Relaxed surfaces of CuGa7Ti4Al4 (Immm)

Miller indices refer to the conventional cell with roughly a = 7.8 Å, b = 7.9 Å, c = 7.8 Å. A slab's termination, or an adsorbate's site, needn't be the most stable one. Unless it was free, the lattice is the bulk crystal's, which may come from another functional.

A (111) slab (16 Al, 4 Cu, 28 Ga and 16 Ti atoms), relaxed in RPBE:
64
Lattice="11.2178 0 0 -5.5853 9.7926 0 0 0 21.7484" pbc="T T F"
Ga 5.549 0.067 7.143
Ga -1.371 2.434 7.114
Ga 2.763 4.964 7.135
Ga 8.356 4.97 7.119
Al 2.67 0.088 7.219
Al 8.467 0.052 7.204
Ga 4.202 2.498 7.213
Al -0.054 4.978 7.218
Ga 1.352 7.417 7.159
Ga 6.894 7.466 7.153
Al 5.597 4.925 7.317
Cu 11.163 0.053 7.434
Ti 6.995 2.489 7.467
Ti 1.397 2.598 7.582
Ti 4.122 7.341 7.589
Ti -1.438 7.419 7.565
Ga 1.349 0.917 9.644
Ga 6.916 0.947 9.636
Al 8.337 3.399 9.619
Al 5.606 8.299 9.623
Ga -0.06 3.371 9.669
Al 2.933 3.374 9.661
Cu 5.606 3.361 9.657
Ga 4.236 5.731 9.707
Ga -1.403 5.807 9.73
Al 0.01 8.228 9.734
Ga -2.838 8.266 9.665
Ga 2.752 8.266 9.683
Ti 4.142 0.854 9.834
Ti 1.412 5.775 9.758
Ti 9.754 0.928 9.857
Ti 7.016 5.875 9.852
Ti -1.454 4.15 11.897
Ti -4.192 9.097 11.891
Ti 1.419 9.171 11.914
Al 5.552 1.797 12.014
Ti 4.149 4.25 11.991
Ga 6.965 4.218 12.019
Ga 1.325 4.294 12.042
Al -0.044 1.726 12.125
Ga 2.809 1.759 12.065
Ga 8.399 1.759 12.083
Al -2.775 6.626 12.13
Cu -0.044 6.664 12.091
Al 2.629 6.651 12.088
Ga 5.622 6.654 12.08
Ga -1.354 9.078 12.112
Ga 4.213 9.108 12.105
Ti 7 2.606 14.184
Ti 1.44 2.684 14.159
Ti 4.164 7.427 14.167
Cu -0.016 0.18 14.314
Ti -1.434 7.536 14.282
Al -0.035 5.1 14.431
Al 8.477 0.144 14.529
Al 2.68 0.18 14.545
Al 5.616 5.047 14.53
Ga 1.36 7.527 14.535
Ga 5.598 0.165 14.605
Ga -1.332 2.559 14.596
Ga 4.209 2.608 14.59
Ga -2.794 5.055 14.629
Ga 2.798 5.061 14.613
Ga -4.286 7.591 14.634

A (111) slab with H added as an adsorbate (16 Al, 4 Cu, 28 Ga, 1 H and 16 Ti atoms), relaxed in RPBE with the first 32 atoms held:
65
Lattice="11.2178 0 0 -5.5853 9.7926 0 0 0 21.7484" pbc="T T F"
Ga 5.549 0.067 5.893
Ga -1.371 2.434 5.864
Ga 2.763 4.964 5.885
Ga 8.356 4.97 5.869
Ga 1.352 7.417 5.909
Ga 6.894 7.466 5.903
Al 2.67 0.088 5.969
Al 8.467 0.052 5.954
Ga 4.202 2.498 5.963
Al -0.054 4.978 5.968
Al 5.597 4.925 6.067
Cu 11.163 0.053 6.184
Ti 6.995 2.489 6.217
Ti 1.397 2.598 6.332
Ti 4.122 7.341 6.339
Ti -1.438 7.419 6.315
Ga 1.349 0.917 8.394
Ga 6.916 0.947 8.386
Ga -0.06 3.371 8.419
Al 2.933 3.374 8.411
Cu 5.606 3.361 8.407
Al 8.337 3.399 8.369
Ga -2.838 8.266 8.415
Ga 2.752 8.266 8.433
Al 5.606 8.299 8.373
Ga 4.236 5.731 8.457
Ga -1.403 5.807 8.48
Ti 1.412 5.775 8.508
Al 0.01 8.228 8.484
Ti 4.142 0.854 8.584
Ti 9.754 0.928 8.607
Ti 7.016 5.875 8.602
Ti -1.454 4.155 10.647
Ti -4.184 9.092 10.642
Ti 4.152 4.252 10.745
Ti 1.432 9.171 10.672
Ga 2.809 1.759 10.83
Al 5.552 1.798 10.766
Ga 8.396 1.767 10.827
Ga 6.962 4.222 10.76
Ga 1.325 4.272 10.785
Al 2.627 6.645 10.842
Cu -0.039 6.659 10.838
Ga 5.621 6.66 10.824
Ga -1.336 9.064 10.831
Ga 4.217 9.107 10.834
Al -0.051 1.728 10.885
Al -2.772 6.626 10.875
Ti 7.001 2.623 12.931
Ti 4.171 7.45 12.919
Ti 1.435 2.667 12.96
Ti -1.43 7.554 13.027
Cu -0.084 0.171 13.094
Al 2.765 0.168 13.234
Al -0.031 5.107 13.18
Al 8.47 0.16 13.282
Ga -1.379 2.607 13.342
Al 5.619 5.062 13.275
Ga 1.365 7.531 13.298
Ga 5.629 0.184 13.374
Ga 4.231 2.631 13.351
Ga -2.806 5.084 13.384
Ga 2.801 5.071 13.369
Ga -4.29 7.609 13.371
H 1.259 1.007 13.964

A (111) slab with H added as an adsorbate (16 Al, 4 Cu, 28 Ga, 1 H and 16 Ti atoms), relaxed in RPBE with the first 32 atoms held:
65
Lattice="11.2178 0 0 -5.5853 9.7926 0 0 0 21.7484" pbc="T T F"
Ga 5.549 0.067 5.893
Ga -1.371 2.434 5.864
Ga 2.763 4.964 5.885
Ga 8.356 4.97 5.869
Ga 1.352 7.417 5.909
Ga 6.894 7.466 5.903
Al 2.67 0.088 5.969
Al 8.467 0.052 5.954
Ga 4.202 2.498 5.963
Al -0.054 4.978 5.968
Al 5.597 4.925 6.067
Cu 11.163 0.053 6.184
Ti 6.995 2.489 6.217
Ti 1.397 2.598 6.332
Ti 4.122 7.341 6.339
Ti -1.438 7.419 6.315
Ga 1.349 0.917 8.394
Ga 6.916 0.947 8.386
Ga -0.06 3.371 8.419
Al 2.933 3.374 8.411
Cu 5.606 3.361 8.407
Al 8.337 3.399 8.369
Ga -2.838 8.266 8.415
Ga 2.752 8.266 8.433
Al 5.606 8.299 8.373
Ga 4.236 5.731 8.457
Ga -1.403 5.807 8.48
Ti 1.412 5.775 8.508
Al 0.01 8.228 8.484
Ti 4.142 0.854 8.584
Ti 9.754 0.928 8.607
Ti 7.016 5.875 8.602
Ti -1.448 4.15 10.652
Ti 4.152 4.237 10.744
Ti -4.202 9.089 10.658
Ti 1.44 9.169 10.689
Ga 2.804 1.751 10.818
Al 5.554 1.793 10.767
Ga 8.399 1.778 10.814
Ga 6.962 4.22 10.761
Ga 1.333 4.291 10.785
Al 2.64 6.647 10.832
Cu -0.037 6.665 10.833
Ga 5.608 6.652 10.826
Ga 4.217 9.115 10.819
Al -0.046 1.726 10.873
Al -2.771 6.623 10.869
Ga -1.351 9.078 10.855
Ti 7.006 2.615 12.941
Ti 1.435 2.687 12.915
Ti 4.159 7.484 12.929
Ti -1.431 7.538 13.024
Cu 0.057 0.188 13.091
Al 8.368 0.175 13.236
Al -0.036 5.102 13.177
Al 2.691 0.184 13.308
Ga -1.335 2.573 13.346
Al 5.61 5.065 13.283
Ga 1.342 7.521 13.269
Ga -4.237 7.563 13.349
Ga 5.555 0.165 13.394
Ga 4.209 2.628 13.353
Ga -2.789 5.049 13.383
Ga 2.791 5.072 13.374
H 4.331 9.161 13.921

A (111) slab with H added as an adsorbate (16 Al, 4 Cu, 28 Ga, 1 H and 16 Ti atoms), relaxed in RPBE with the first 32 atoms held:
65
Lattice="11.2178 0 0 -5.5853 9.7926 0 0 0 21.7484" pbc="T T F"
Ga 5.549 0.067 5.893
Ga -1.371 2.434 5.864
Ga 2.763 4.964 5.885
Ga 8.356 4.97 5.869
Ga 1.352 7.417 5.909
Ga 6.894 7.466 5.903
Al 2.67 0.088 5.969
Al 8.467 0.052 5.954
Ga 4.202 2.498 5.963
Al -0.054 4.978 5.968
Al 5.597 4.925 6.067
Cu 11.163 0.053 6.184
Ti 6.995 2.489 6.217
Ti 1.397 2.598 6.332
Ti 4.122 7.341 6.339
Ti -1.438 7.419 6.315
Ga 1.349 0.917 8.394
Ga 6.916 0.947 8.386
Ga -0.06 3.371 8.419
Al 2.933 3.374 8.411
Cu 5.606 3.361 8.407
Al 8.337 3.399 8.369
Ga -2.838 8.266 8.415
Ga 2.752 8.266 8.433
Al 5.606 8.299 8.373
Ga 4.236 5.731 8.457
Ga -1.403 5.807 8.48
Ti 1.412 5.775 8.508
Al 0.01 8.228 8.484
Ti 4.142 0.854 8.584
Ti 9.754 0.928 8.607
Ti 7.016 5.875 8.602
Ti -4.193 9.101 10.649
Ti -1.46 4.145 10.678
Ti 4.151 4.242 10.746
Ti 1.422 9.163 10.664
Al -0.022 1.723 10.834
Ga 2.821 1.758 10.816
Al 5.569 1.801 10.766
Ga 8.407 1.753 10.849
Ga 6.965 4.214 10.763
Ga 1.324 4.29 10.787
Al -2.762 6.65 10.839
Al 2.63 6.642 10.828
Ga 5.626 6.648 10.831
Cu -0.042 6.659 10.838
Ga 4.214 9.1 10.845
Ga -1.35 9.083 10.862
Ti 1.442 2.68 12.909
Ti 4.15 7.417 12.91
Ti 7.035 2.629 12.973
Ti -1.446 7.541 13.029
Cu -0.028 0.14 13.073
Al -0.056 5.088 13.173
Al 8.449 0.081 13.256
Al 2.679 0.182 13.301
Ga -1.232 2.448 13.329
Al 5.579 5.049 13.284
Ga -2.852 5.193 13.316
Ga 1.346 7.507 13.288
Ga 5.596 0.17 13.367
Ga 4.214 2.607 13.353
Ga 2.783 5.062 13.369
Ga -4.329 7.621 13.399
H 8.487 3.236 14.077
